Relaxed structures: PbI2 on PtTe2

In the stack, the two sheets are strained by up to about 3% to share a cell.

The stack (I14Pb7Pt9Te18), relaxed in r2SCAN+rVV10:
48
Lattice="11.98 0 0 -5.99 10.375 0 0 0 24.3676" pbc="T T F"
Te 0 2.311 7.017
Te 3.993 2.31 7.019
Te 7.987 2.303 7.019
Te -1.993 5.76 7.018
Te 1.996 5.766 7.018
Te 5.993 5.762 7.018
Te -3.99 9.222 7.015
Te -0.004 9.221 7.018
Te 3.987 9.22 7.015
Pt 3.992 0.004 8.405
Pt 11.978 0 8.394
Pt 1.996 3.462 8.407
Pt 5.992 3.458 8.408
Pt 9.983 3.456 8.409
Pt -3.988 6.916 8.402
Pt 0 6.916 8.409
Pt 3.995 6.915 8.404
Pt 1.993 10.371 8.406
Te 9.978 1.142 9.786
Te 1.986 1.158 9.782
Te 5.988 1.155 9.801
Te -0.004 4.61 9.801
Te 3.999 4.61 9.799
Te 7.99 4.612 9.799
Te -1.995 8.079 9.793
Te 2.001 8.064 9.796
Te 5.999 8.07 9.773
I 2.891 0.656 13.589
I 10.586 2.159 13.584
I 6.296 3.626 13.568
I 2.021 5.112 13.568
I -2.26 6.582 13.574
I 5.432 8.075 13.602
I 1.164 9.564 13.571
Pb 0.309 0.172 15.492
Pb 8.008 1.652 15.482
Pb 3.734 3.136 15.482
Pb -0.545 4.617 15.483
Pb 7.158 6.095 15.486
Pb 2.875 7.579 15.486
Pb -1.4 9.064 15.485
I 5.445 1.158 17.385
I 1.166 2.639 17.386
I 8.865 4.122 17.386
I 4.589 5.604 17.386
I 0.31 7.087 17.388
I -3.969 8.569 17.385
I 3.734 10.052 17.385
